Relaxed structures: Fm-3m K2Se(111) on I4/mmm KAgO(101)

4 cells of K2Se(111) on 2 of KAgO(101), with [1-21] along [010]; the film is strained by +4.5% and +3.4% in the plane and −3.0% along its normal. The learned potential PET-MAD placed the film on the substrate, for up to three pairs of terminations. DFT then relaxed up to 6 Å on each side of the interface, with the rest of the substrate held and the rest of the film rigid, and the same atoms of each slab alone.

The interface (32 Ag, 72 K, 32 O and 20 Se atoms), relaxed in r2SCAN+rVV10:
156
Lattice="-6.4357 7.3546 0 -8.4048 -7.3546 0 0 0 53.76" pbc="T T F"
K -10.1 2.208 7.328
K -2.68 2.208 7.328
O -10.744 -2.945 8.292
O -9.76 4.41 8.292
K -6.911 -5.977 8.927
Ag -10.824 -1.007 8.864
Ag -3.404 -1.007 8.864
K -5.926 1.378 8.927
Ag -8.868 -3.241 8.994
Ag -7.883 4.114 8.994
O -10.837 0.964 9.496
O -3.417 0.964 9.496
O -6.989 -3.535 9.727
O -6.004 3.82 9.727
Ag -8.943 0.684 10.28
Ag -1.523 0.684 10.28
Ag -6.987 -1.585 10.357
Ag -6.003 5.769 10.357
K -4.544 -3.875 10.482
K -3.559 3.48 10.482
O -8.036 -6.992 11.022
O -7.051 0.362 11.022
K -7.859 -4.532 12.037
K -11.973 0.197 11.977
K -4.553 0.197 11.977
K -6.874 2.823 12.037
O -5.388 -4.715 12.961
O -4.404 2.64 12.961
K -7.856 -0.381 13.512
K -0.436 -0.381 13.512
Ag -5.407 -2.789 13.655
Ag -9.918 2.365 13.655
Ag -2.497 2.365 13.655
Ag -4.422 4.565 13.655
O -8.996 -5.225 14.362
O -12.809 -0.869 14.362
O -5.388 -0.869 14.362
O -8.011 2.129 14.362
Ag -8.977 -3.305 15.07
Ag -10.902 -1.105 15.07
Ag -3.482 -1.105 15.07
Ag -7.993 4.05 15.07
K -6.528 -5.713 15.212
K -5.544 1.642 15.212
O -8.996 -1.379 15.763
O -1.576 -1.379 15.763
K -6.528 -1.553 16.727
K -8.841 1.09 16.727
K -1.42 1.09 16.727
K -5.544 5.802 16.727
O -7.357 -6.438 17.691
O -6.373 0.917 17.691
K -9.825 -2.104 18.243
K -2.405 -2.104 18.243
Ag -7.376 -4.512 18.385
Ag -11.887 0.642 18.385
Ag -4.467 0.642 18.385
Ag -6.392 2.842 18.385
O -7.357 -2.592 19.093
O -9.981 0.406 19.093
O -2.56 0.406 19.093
O -6.373 4.763 19.093
Ag -5.451 -2.828 19.8
Ag -9.962 2.327 19.8
Ag -2.542 2.327 19.8
Ag -4.467 4.527 19.8
K -7.513 -0.081 19.942
K -0.092 -0.081 19.942
O -10.949 -3.09 20.455
O -9.975 4.254 20.483
K -10.813 -0.636 21.448
K -8.506 -3.271 21.479
K -3.393 -0.641 21.453
K -7.521 4.068 21.499
O -8.355 -0.789 22.438
O -0.977 -0.811 22.464
K -3.392 3.537 22.886
K -10.798 3.525 22.956
Ag -6.425 -1.054 23.072
Ag -5.492 6.26 23.112
Ag -8.387 1.134 23.157
Ag -1.006 1.125 23.156
O -11.989 -1.365 23.804
O -4.525 -1.347 23.823
O -9.375 -4.296 23.873
O -8.381 3.045 23.918
Ag -11.942 0.59 24.407
Ag -4.467 0.612 24.439
Ag -7.45 -4.606 24.481
Ag -6.415 2.753 24.501
K -9.556 -1.742 24.717
K -2.039 -1.76 24.757
O -4.437 2.549 25.015
O -11.957 2.505 25.134
K -5.791 -2.295 25.943
K -4.666 4.867 26.148
K -9.423 2.273 26.224
K -2.162 2.45 26.228
K -12.626 1.359 27.484
Se -10.431 -1.25 27.999
Se -0.804 0.523 28.359
Se -6.49 2.856 28.395
Se -4.85 -3.255 28.669
K -4.4 0.405 28.92
K -8.25 -3.49 29.256
K -9.232 1.505 29.45
K -8.432 5.117 29.448
K -4.964 5.559 29.411
K -10.411 -1.207 31.543
K -0.902 0.789 31.586
K -6.17 2.51 31.645
K -5.132 -3.003 31.766
Se -8.267 -3.598 32.606
Se -4.064 0.08 32.606
Se -9.383 1.918 32.606
Se -5.181 5.596 32.606
K -7.241 -0.533 33.628
K -12.561 1.305 33.628
K -3.039 3.144 33.628
K -8.358 4.983 33.628
K -8.268 -3.6 35.859
K -4.066 0.078 35.859
K -9.385 1.916 35.859
K -5.182 5.594 35.859
Se -7.238 -0.533 36.884
Se -12.557 1.305 36.884
Se -3.036 3.144 36.884
Se -8.355 4.983 36.884
K -5.096 -2.985 37.907
K -10.415 -1.146 37.907
K -0.894 0.692 37.907
K -6.213 2.531 37.907
K -7.24 -0.535 40.137
K -12.559 1.303 40.137
K -3.037 3.142 40.137
K -8.356 4.981 40.137
Se -5.093 -2.985 41.162
Se -10.412 -1.146 41.162
Se -0.891 0.693 41.162
Se -6.21 2.531 41.162
K -8.27 -3.598 42.184
K -4.068 0.08 42.184
K -9.387 1.918 42.184
K -5.184 5.595 42.184
K -5.085 -2.979 44.406
K -10.404 -1.141 44.406
K -0.883 0.698 44.406
K -6.202 2.537 44.406
Se -8.271 -3.599 45.459
Se -4.068 0.079 45.459
Se -9.387 1.917 45.459
Se -5.185 5.595 45.459
K -7.241 -0.536 46.433
K -12.56 1.303 46.433
K -3.038 3.141 46.433
K -8.357 4.98 46.433

The strained slab of Fm-3m K2Se(111) alone (40 K and 20 Se atoms), relaxed in r2SCAN+rVV10:
60
Lattice="-6.4357 7.3546 0 -8.4048 -7.3546 0 0 0 33.6" pbc="T T F"
K -7.25 -0.512 7.274
K -12.569 1.321 7.262
K -3.036 3.154 7.277
K -8.364 5 7.27
Se -5.093 -2.972 8.247
Se -10.413 -1.134 8.242
Se -0.888 0.704 8.244
Se -6.209 2.548 8.242
K -8.263 -3.589 9.284
K -4.066 0.09 9.288
K -9.39 1.938 9.29
K -5.193 5.62 9.28
K -5.101 -2.968 11.523
K -10.416 -1.133 11.515
K -0.899 0.707 11.523
K -6.212 2.544 11.522
Se -8.272 -3.581 12.511
Se -4.07 0.096 12.511
Se -9.389 1.935 12.511
Se -5.186 5.612 12.511
K -7.247 -0.517 13.533
K -12.566 1.322 13.533
K -3.044 3.161 13.533
K -8.363 4.999 13.533
K -8.274 -3.583 15.764
K -4.071 0.094 15.764
K -9.39 1.933 15.764
K -5.188 5.61 15.764
Se -7.244 -0.517 16.789
Se -12.563 1.322 16.789
Se -3.041 3.161 16.789
Se -8.36 4.999 16.789
K -5.102 -2.968 17.811
K -10.421 -1.13 17.811
K -0.899 0.709 17.811
K -6.218 2.548 17.811
K -7.245 -0.519 20.042
K -12.564 1.32 20.042
K -3.043 3.159 20.042
K -8.362 4.997 20.042
Se -5.098 -2.968 21.067
Se -10.418 -1.13 21.067
Se -0.896 0.709 21.067
Se -6.215 2.548 21.067
K -8.275 -3.581 22.089
K -4.073 0.096 22.089
K -9.392 1.935 22.089
K -5.19 5.612 22.089
K -5.09 -2.963 24.311
K -10.409 -1.124 24.311
K -0.888 0.714 24.311
K -6.207 2.553 24.311
Se -8.276 -3.582 25.364
Se -4.074 0.095 25.364
Se -9.393 1.934 25.364
Se -5.19 5.611 25.364
K -7.246 -0.519 26.338
K -12.565 1.319 26.338
K -3.044 3.158 26.338
K -8.363 4.997 26.338
